Relaxed crystal structures

Ag3Bi7S12 (C2/m), relaxed in r2SCAN+rVV10:
{"group": "C2/m", "cell": {"a": 13.196, "b": 4.02, "c": 20.329, "beta": 102.29}, "sites": [["Ag", "2a", 0, 0, 0], ["Ag", "4i", 0.2988, 0, 0.5861], ["Bi", "2c", 0, 0, 0.5], ["Bi", "4i", 0.0806, 0, 0.2326], ["Bi", "4i", 0.2366, 0, 0.9105], ["Bi", "4i", 0.3855, 0, 0.3282], ["S", "4i", 0.0325, 0, 0.3691], ["S", "4i", 0.1256, 0, 0.1126], ["S", "4i", 0.2694, 0, 0.709], ["S", "4i", 0.3472, 0, 0.4662], ["S", "4i", 0.3631, 0, 0.0282], ["S", "4i", 0.4332, 0, 0.2035]]}
